Relaxed point defects in V2AlC (P63/mmc)

Each is one defect in a periodic cell, named by the atoms that it adds and removes. Nearby atoms may have rearranged, and its site needn't be the most stable one. Unless it was free, the lattice is the bulk crystal's, which may come from another functional.

One interstitial He atom (Al18C18HeV36), relaxed in r2SCAN with the lattice free:
73
Lattice="4.3405 7.5179 0 4.3405 -7.5179 0 0 0 -13.1283" pbc="T T T"
C 0 0 -13.108
V 4.34 -4.181 -12.023
V 2.89 -1.668 -12.023
V 5.791 -1.668 -12.023
V 4.34 0.838 -12.013
V 1.494 0.862 -12.041
V 7.187 0.862 -12.041
V 2.896 3.34 -12.013
V 5.785 3.34 -12.013
V 4.34 5.793 -12.041
He 0 0 -10.773
Al 2.889 1.668 -9.855
Al 5.791 1.668 -9.855
Al 4.34 4.181 -9.855
Al 4.34 -5.64 -9.763
Al 2.905 -3.335 -9.846
Al 5.776 -3.335 -9.846
Al 1.626 -0.939 -9.763
Al 7.055 -0.939 -9.763
Al 4.34 -0.848 -9.846
V 1.445 0.834 -7.707
V 4.34 0.829 -7.696
V 7.236 0.834 -7.707
V 2.889 3.344 -7.696
V 5.792 3.344 -7.696
V 4.34 5.85 -7.707
V 4.34 -4.147 -7.647
V 2.919 -1.685 -7.647
V 5.762 -1.685 -7.647
C 0 0 -6.579
C 2.892 0.003 -6.562
C 5.789 0.003 -6.562
C 1.449 2.503 -6.562
C 4.34 2.506 -6.578
C 7.232 2.503 -6.562
C 2.897 5.012 -6.562
C 5.784 5.012 -6.562
C 4.34 -2.506 -6.505
V 4.34 -5.854 -5.445
V 2.882 -3.348 -5.42
V 5.799 -3.348 -5.42
V 1.441 -0.832 -5.445
V 4.34 -0.822 -5.42
V 7.24 -0.832 -5.445
V 2.896 1.672 -5.443
V 5.785 1.672 -5.443
V 4.34 4.174 -5.443
Al 4.34 -4.184 -3.285
Al 2.887 -1.667 -3.285
Al 5.794 -1.667 -3.285
Al 1.447 0.836 -3.291
Al 4.34 0.841 -3.289
Al 7.234 0.836 -3.291
Al 2.898 3.339 -3.289
Al 5.783 3.339 -3.289
Al 4.34 5.847 -3.291
V 4.34 -5.849 -1.135
V 2.892 -3.342 -1.138
V 5.789 -3.342 -1.138
V 1.445 -0.834 -1.135
V 4.34 -0.834 -1.138
V 7.236 -0.834 -1.135
V 2.896 1.672 -1.139
V 5.785 1.672 -1.139
V 4.34 4.174 -1.139
C 2.892 -5.008 -0.022
C 5.789 -5.008 -0.022
C 1.449 -2.509 -0.022
C 4.34 -2.506 -0.018
C 7.232 -2.509 -0.022
C 2.897 -0.001 -0.022
C 5.784 -0.001 -0.022
C 4.34 2.506 -0.011

One V vacancy (Al24C24V47), relaxed in r2SCAN:
95
Lattice="-8.6558 -4.9974 0 8.6558 -4.9974 0 0 0 13.1165" pbc="T T T"
C -4.328 -7.495 0
C 4.328 -7.495 0
C -5.771 -4.997 0
C -2.887 -4.998 0
C 0 -4.998 0
C 2.887 -4.998 0
C 5.771 -4.997 0
C -1.441 -2.5 0
C 1.441 -2.5 0
V -1.439 -9.16 1.12
V 1.439 -9.16 1.12
V -2.887 -6.662 1.127
V 0 -6.667 1.12
V 2.887 -6.662 1.127
V -4.329 -4.164 1.125
V -1.443 -4.166 1.125
V 1.443 -4.166 1.125
V 4.329 -4.164 1.125
V -2.884 -1.666 1.125
V 0 -1.668 1.127
V 2.884 -1.666 1.125
Al -2.873 -8.331 3.282
Al 0 -8.329 3.277
Al 2.873 -8.331 3.282
Al -7.218 -5.819 3.282
Al -4.338 -5.824 3.277
Al -1.435 -5.84 3.282
Al 1.435 -5.84 3.282
Al 4.338 -5.824 3.277
Al 7.218 -5.819 3.282
Al -2.885 -3.332 3.284
Al 0 -3.344 3.277
Al 2.885 -3.332 3.284
V -5.79 -6.65 5.435
V 5.79 -6.65 5.435
V -2.915 -6.646 5.412
V 2.915 -6.646 5.412
V -4.349 -4.154 5.435
V -1.441 -4.188 5.435
V 1.441 -4.188 5.435
V 4.349 -4.154 5.435
V 0 -1.7 5.412
V -1.401 -9.138 5.479
V 1.401 -9.138 5.479
V 0 -6.712 5.479
C -4.334 -7.488 6.558
C -1.462 -7.485 6.574
C 1.462 -7.485 6.574
C 4.334 -7.488 6.558
C -5.789 -4.987 6.569
C -2.895 -4.996 6.558
C 0 -5.019 6.569
C 2.895 -4.996 6.558
C 5.789 -4.987 6.569
C -1.439 -2.508 6.558
C 1.439 -2.508 6.558
C 0 -0.022 6.574
V -2.861 -8.305 7.667
V 2.861 -8.305 7.667
V -1.451 -5.863 7.667
V 1.451 -5.863 7.667
V -4.337 -5.825 7.677
V 4.337 -5.825 7.677
V -2.885 -3.332 7.68
V 0 -3.342 7.677
V 2.885 -3.332 7.68
V -1.41 -0.824 7.667
V 1.41 -0.824 7.667
Al -1.412 -9.144 9.815
Al 1.412 -9.144 9.815
Al -2.872 -6.671 9.828
Al 0 -6.698 9.815
Al 2.872 -6.671 9.828
Al -4.33 -4.162 9.837
Al -1.444 -4.167 9.837
Al 1.444 -4.167 9.837
Al 4.33 -4.162 9.837
Al -2.882 -1.665 9.837
Al 0 -1.65 9.828
Al 2.882 -1.665 9.837
V 0 -8.329 11.965
V -4.327 -5.831 11.986
V -1.444 -5.826 11.994
V 1.444 -5.826 11.994
V 4.327 -5.831 11.986
V -5.766 -3.332 11.994
V -2.885 -3.332 11.995
V 0 -3.331 11.986
V 2.885 -3.332 11.995
V 5.766 -3.332 11.994
V -1.446 -0.836 11.994
V 1.446 -0.836 11.994
C -1.442 -7.497 13.108
C 1.442 -7.497 13.108
C 0 0.001 13.108
